Relaxed structures from a DFT study of H2O adsorbed on bare CoSi2(111), ending in a Si-Co-Si trilayer

They can include metastable forms and reference structures, such as a clean host or a free molecule. Learned potentials proposed many of the starting structures, and made any amorphous part.

A slab (Co27H2OSi54), relaxed in r2SCAN+rVV10 with the first 27 atoms held:
84
Lattice="11.2586 0 0 -5.6293 9.7502 0 0 0 25" pbc="T T F"
Si 0 0 5
Si 3.753 0 5
Si 7.506 0 5
Si -1.876 3.25 5
Si 1.876 3.25 5
Si 5.629 3.25 5
Si -3.753 6.5 5
Si 0 6.5 5
Si 3.753 6.5 5
Co 0 2.167 5.766
Co 3.753 2.167 5.766
Co 7.506 2.167 5.766
Co -1.876 5.417 5.766
Co 1.876 5.417 5.766
Co 5.629 5.417 5.766
Co -3.753 8.667 5.766
Co 0 8.667 5.766
Co 3.753 8.667 5.766
Si 1.876 1.083 6.532
Si 5.629 1.083 6.532
Si 9.382 1.083 6.532
Si 0 4.333 6.532
Si 3.753 4.333 6.532
Si 7.506 4.333 6.532
Si -1.876 7.583 6.532
Si 1.876 7.583 6.532
Si 5.629 7.583 6.532
Si 0.002 2.163 8.034
Si 3.748 2.17 8.041
Si 7.519 2.174 8.043
Si -1.874 5.404 8.04
Si 1.881 5.402 8.042
Si 5.634 5.413 8.042
Si -3.758 8.667 8.04
Si 3.769 8.667 8.043
Si 0.005 8.665 8.051
Co 1.869 1.086 8.837
Co 5.636 1.089 8.84
Co 9.395 1.085 8.838
Co 0.004 4.318 8.839
Co -1.878 7.577 8.839
Co 1.889 7.577 8.841
Co 3.757 4.33 8.852
Co 7.511 4.333 8.854
Co 5.637 7.578 8.854
Si 3.753 -0.001 9.578
Si 7.513 -0.001 9.585
Si -1.873 3.246 9.643
Si 1.881 3.247 9.644
Si 5.635 3.257 9.642
Si 0.004 6.493 9.58
Si 3.766 6.492 9.642
Si 7.506 6.494 9.648
Si -5.626 9.746 9.642
Si 1.864 1.088 11.129
Si 5.636 1.104 11.141
Si 9.399 1.082 11.131
Si 0.007 4.303 11.13
Si 3.762 4.327 11.147
Si 7.518 4.33 11.149
Si -1.877 7.571 11.139
Si 1.907 7.561 11.142
Si 5.642 7.577 11.149
Co 3.754 0.005 11.853
Co -1.869 3.239 11.942
Co 1.882 3.243 11.945
Co 5.638 3.251 11.946
Co 0.013 6.484 11.856
Co 3.766 6.492 11.946
Co -5.627 9.748 11.941
Co 1.877 9.741 11.866
Co -3.74 6.498 11.954
Si 0.001 8.66 12.484
Si 0.004 2.162 12.609
Si 3.754 2.152 12.573
Si 7.512 2.151 12.572
Si -1.854 5.409 12.573
Si 1.87 5.414 12.574
Si 5.639 5.415 12.604
Si -3.742 8.68 12.571
Si 3.748 8.67 12.571
O -0.295 8.491 14.442
H -0.398 7.53 14.578
H -1.173 8.894 14.581

A slab (Co27H2OSi54), relaxed in r2SCAN+rVV10 with the first 27 atoms held:
84
Lattice="11.2586 0 0 -5.6293 9.7502 0 0 0 25" pbc="T T F"
Si 0 0 5
Si 3.753 0 5
Si 7.506 0 5
Si -1.876 3.25 5
Si 1.876 3.25 5
Si 5.629 3.25 5
Si -3.753 6.5 5
Si 0 6.5 5
Si 3.753 6.5 5
Co 0 2.167 5.766
Co 3.753 2.167 5.766
Co 7.506 2.167 5.766
Co -1.876 5.417 5.766
Co 1.876 5.417 5.766
Co 5.629 5.417 5.766
Co -3.753 8.667 5.766
Co 0 8.667 5.766
Co 3.753 8.667 5.766
Si 1.876 1.083 6.532
Si 5.629 1.083 6.532
Si 9.382 1.083 6.532
Si 0 4.333 6.532
Si 3.753 4.333 6.532
Si 7.506 4.333 6.532
Si -1.876 7.583 6.532
Si 1.876 7.583 6.532
Si 5.629 7.583 6.532
Si 0.003 2.155 8.04
Si 3.758 2.152 8.042
Si 7.511 2.163 8.041
Si -1.88 5.417 8.04
Si 5.647 5.417 8.043
Si -3.749 8.664 8.033
Si -0.004 8.67 8.041
Si 3.767 8.674 8.043
Si 1.883 5.415 8.051
Co 1.881 1.068 8.838
Co -0.001 4.327 8.839
Co 3.767 4.327 8.841
Co -1.883 7.586 8.838
Co 1.883 7.59 8.84
Co 5.643 7.586 8.838
Co 5.634 1.08 8.852
Co 9.388 1.084 8.854
Co 7.514 4.328 8.854
Si 7.512 0.007 9.642
Si 1.881 3.243 9.579
Si 5.644 3.242 9.642
Si 9.384 3.244 9.649
Si -3.749 6.496 9.642
Si 0.001 6.499 9.579
Si 3.761 6.5 9.583
Si -5.625 9.746 9.643
Si -1.872 9.747 9.644
Si 1.885 1.052 11.13
Si 5.639 1.076 11.146
Si 9.395 1.08 11.149
Si 0 4.321 11.14
Si 3.785 4.31 11.142
Si 7.52 4.327 11.149
Si -1.888 7.588 11.128
Si 1.884 7.604 11.141
Si 5.648 7.583 11.131
Co 7.515 0.001 11.946
Co 1.89 3.234 11.855
Co 5.644 3.242 11.946
Co -3.748 6.497 11.94
Co 0.003 6.505 11.855
Co 3.755 6.49 11.863
Co -5.62 9.739 11.942
Co -1.87 9.743 11.945
Co -1.862 3.247 11.955
Si 1.88 5.409 12.481
Si 0.024 2.159 12.573
Si 3.747 2.164 12.573
Si 7.517 2.165 12.604
Si -1.863 5.429 12.573
Si 5.626 5.42 12.57
Si -3.747 8.662 12.609
Si 0.001 8.652 12.574
Si 3.761 8.651 12.571
O 1.588 5.254 14.439
H 1.51 4.294 14.593
H 0.701 5.64 14.571

A slab (Co27H2OSi54), relaxed in rev-vdW-DF2 with the first 27 atoms held:
84
Lattice="11.3464 0 0 -5.6732 9.8263 0 0 0 25.195" pbc="T T F"
Si 0 0 5.039
Si 3.782 0 5.039
Si 7.564 0 5.039
Si -1.891 3.275 5.039
Si 1.891 3.275 5.039
Si 5.673 3.275 5.039
Si -3.782 6.551 5.039
Si 0 6.551 5.039
Si 3.782 6.551 5.039
Co 0 2.184 5.811
Co 3.782 2.184 5.811
Co 7.565 2.184 5.811
Co -1.891 5.459 5.811
Co 1.891 5.459 5.811
Co 5.673 5.459 5.811
Co -3.782 8.735 5.811
Co 0 8.735 5.811
Co 3.782 8.735 5.811
Si 1.891 1.091 6.583
Si 5.673 1.091 6.583
Si 9.455 1.091 6.583
Si 0 4.367 6.583
Si 3.782 4.367 6.583
Si 7.564 4.367 6.583
Si -1.891 7.642 6.583
Si 1.891 7.642 6.583
Si 5.673 7.642 6.583
Si 0.013 2.189 8.104
Si 3.783 2.179 8.095
Si 7.559 2.186 8.103
Si 1.895 5.448 8.102
Si 5.677 5.446 8.104
Si -1.886 5.456 8.104
Si -3.767 8.736 8.104
Si -0.004 8.736 8.102
Si 3.789 8.734 8.115
Co 1.902 1.093 8.912
Co 5.666 1.094 8.911
Co 9.462 1.099 8.91
Co 0.006 4.367 8.925
Co 3.785 4.352 8.912
Co 7.567 4.364 8.923
Co -1.884 7.639 8.925
Co 1.891 7.638 8.911
Co 5.687 7.637 8.911
Si 7.566 0 9.674
Si -1.885 3.282 9.728
Si 1.895 3.27 9.732
Si 5.677 3.272 9.732
Si -3.769 6.544 9.728
Si 0.001 6.546 9.732
Si 3.787 6.545 9.674
Si -5.667 9.825 9.687
Si -1.889 9.824 9.731
Si 1.901 1.087 11.226
Si 5.663 1.095 11.224
Si 9.463 1.114 11.227
Si 3.789 4.34 11.225
Si 0.012 4.364 11.241
Si 7.573 4.361 11.238
Si -1.879 7.637 11.241
Si 1.891 7.632 11.231
Si 5.705 7.622 11.228
Co 7.57 0.005 11.97
Co -1.882 3.279 12.047
Co 1.896 3.263 12.047
Co 5.679 3.269 12.05
Co -3.768 6.543 12.047
Co 3.796 6.539 11.97
Co -1.89 9.823 12.046
Co 5.669 9.815 11.991
Co 0.012 6.548 12.051
Si 3.783 8.728 12.629
Si 0.002 2.168 12.718
Si 3.786 2.18 12.74
Si 7.568 2.172 12.712
Si -1.882 5.459 12.741
Si 1.911 5.453 12.71
Si 5.67 5.459 12.712
Si -3.789 8.735 12.717
Si 0.01 8.746 12.709
O 3.425 8.513 14.663
H 3.316 7.537 14.752
H 2.524 8.901 14.761

A slab (Co27H2OSi54), relaxed in vdW-DF2 with the first 27 atoms held:
84
Lattice="11.6053 0 0 -5.8027 10.0505 0 0 0 25.77" pbc="T T F"
Si 0 0 5.154
Si 3.869 0 5.154
Si 7.737 0 5.154
Si -1.934 3.35 5.154
Si 1.934 3.35 5.154
Si 5.802 3.35 5.154
Si -3.869 6.7 5.154
Si 0 6.7 5.154
Si 3.869 6.7 5.154
Co 0 2.234 5.944
Co 3.869 2.234 5.944
Co 7.737 2.234 5.944
Co -1.934 5.584 5.944
Co 1.934 5.584 5.944
Co 5.802 5.584 5.944
Co -3.869 8.934 5.944
Co 0 8.934 5.944
Co 3.869 8.934 5.944
Si 1.934 1.116 6.733
Si 5.802 1.116 6.733
Si 9.671 1.116 6.733
Si 0 4.466 6.733
Si 3.869 4.466 6.733
Si 7.737 4.466 6.733
Si -1.934 7.817 6.733
Si 1.934 7.817 6.733
Si 5.802 7.817 6.733
Si 0.006 2.232 8.28
Si 3.871 2.229 8.281
Si 7.741 2.23 8.281
Si -1.929 5.58 8.282
Si 1.94 5.579 8.281
Si 5.807 5.579 8.281
Si -3.861 8.931 8.28
Si 0.005 8.931 8.281
Si 3.875 8.931 8.284
Co 1.937 1.113 9.125
Co 5.806 1.114 9.125
Co 9.678 1.115 9.122
Co 0.006 4.464 9.126
Co 3.873 4.462 9.125
Co 7.741 4.463 9.126
Co -1.928 7.814 9.127
Co 1.94 7.813 9.123
Co 5.81 7.814 9.122
Si -1.929 3.348 9.967
Si 1.939 3.346 9.969
Si 5.807 3.347 9.97
Si -3.863 6.697 9.967
Si 0.005 6.697 9.968
Si 3.874 6.698 9.963
Si -5.8 10.046 9.969
Si -1.931 10.048 9.967
Si 1.94 10.048 9.959
Si 1.941 1.108 11.501
Si 5.811 1.11 11.501
Si 9.682 1.115 11.498
Si 0.012 4.461 11.502
Si 3.879 4.458 11.502
Si 7.748 4.46 11.502
Si -1.922 7.81 11.503
Si 1.944 7.809 11.5
Si 5.82 7.807 11.496
Co -1.923 3.346 12.324
Co 1.942 3.342 12.325
Co 5.813 3.344 12.326
Co -3.856 6.694 12.324
Co 0.011 6.694 12.325
Co 3.88 6.696 12.318
Co -1.929 10.045 12.322
Co 1.946 10.045 12.313
Co 5.807 10.041 12.328
Si 0.003 8.935 13.046
Si 3.873 8.927 13.049
Si 0.002 2.227 13.057
Si 3.873 2.23 13.053
Si 7.743 2.227 13.051
Si -1.929 5.581 13.056
Si 1.942 5.58 13.05
Si 5.807 5.583 13.052
Si -3.868 8.929 13.055
H 2.067 9.136 15.64
O 2.947 8.842 15.93
H 2.823 7.915 16.192

A slab (Co27H2OSi54), relaxed in RPBE with the first 27 atoms held:
84
Lattice="11.4353 0 0 -5.7177 9.9033 0 0 0 25.3925" pbc="T T F"
Si 0 0 5.079
Si 3.812 0 5.079
Si 7.624 0 5.079
Si -1.905 3.301 5.079
Si 1.905 3.301 5.079
Si 5.717 3.301 5.079
Si -3.812 6.602 5.079
Si 0 6.602 5.079
Si 3.812 6.602 5.079
Co 0 2.201 5.856
Co 3.812 2.201 5.856
Co 7.624 2.201 5.856
Co -1.906 5.502 5.856
Co 1.905 5.502 5.856
Co 5.717 5.502 5.856
Co -3.812 8.803 5.856
Co 0 8.803 5.856
Co 3.812 8.803 5.856
Si 1.905 1.1 6.635
Si 5.717 1.1 6.635
Si 9.529 1.1 6.635
Si 0 4.401 6.635
Si 3.812 4.401 6.635
Si 7.624 4.401 6.635
Si -1.906 7.702 6.635
Si 1.905 7.702 6.635
Si 5.717 7.702 6.635
Si 0.011 2.204 8.167
Si 3.814 2.198 8.16
Si 7.62 2.202 8.166
Si -1.902 5.499 8.168
Si 1.91 5.493 8.166
Si 5.721 5.491 8.166
Si -3.8 8.804 8.167
Si -0.002 8.804 8.166
Si 3.817 8.801 8.177
Co 1.915 1.101 8.982
Co 5.714 1.102 8.981
Co 9.535 1.105 8.979
Co 0.006 4.4 8.991
Co 3.815 4.391 8.982
Co 7.626 4.398 8.99
Co -1.9 7.7 8.991
Co 1.907 7.698 8.98
Co 5.728 7.697 8.979
Si 7.626 -0.001 9.757
Si -1.901 3.305 9.796
Si 1.911 3.297 9.801
Si 5.72 3.298 9.802
Si -3.801 6.596 9.796
Si 0.001 6.598 9.799
Si 3.816 6.598 9.761
Si -5.713 9.901 9.763
Si -1.903 9.902 9.8
Si 1.917 1.097 11.314
Si 5.714 1.101 11.312
Si 9.536 1.114 11.313
Si 0.01 4.398 11.323
Si 3.819 4.385 11.314
Si 7.631 4.396 11.322
Si -1.896 7.698 11.323
Si 1.905 7.692 11.316
Si 5.742 7.686 11.313
Co -1.899 3.302 12.131
Co 1.912 3.293 12.134
Co 5.723 3.297 12.137
Co -3.801 6.596 12.132
Co 0.008 6.599 12.135
Co 3.822 6.601 12.083
Co -1.903 9.901 12.133
Co 1.915 9.902 12.078
Co 5.714 9.893 12.087
Si 3.813 8.799 12.741
Si 0.003 2.189 12.783
Si 3.815 2.198 12.805
Si 7.626 2.19 12.782
Si -1.9 5.501 12.803
Si 1.921 5.5 12.783
Si 5.714 5.503 12.784
Si -3.817 8.803 12.783
Si 0.01 8.81 12.78
O 3.518 8.672 14.991
H 3.372 7.712 15.103
H 2.63 9.075 15.07
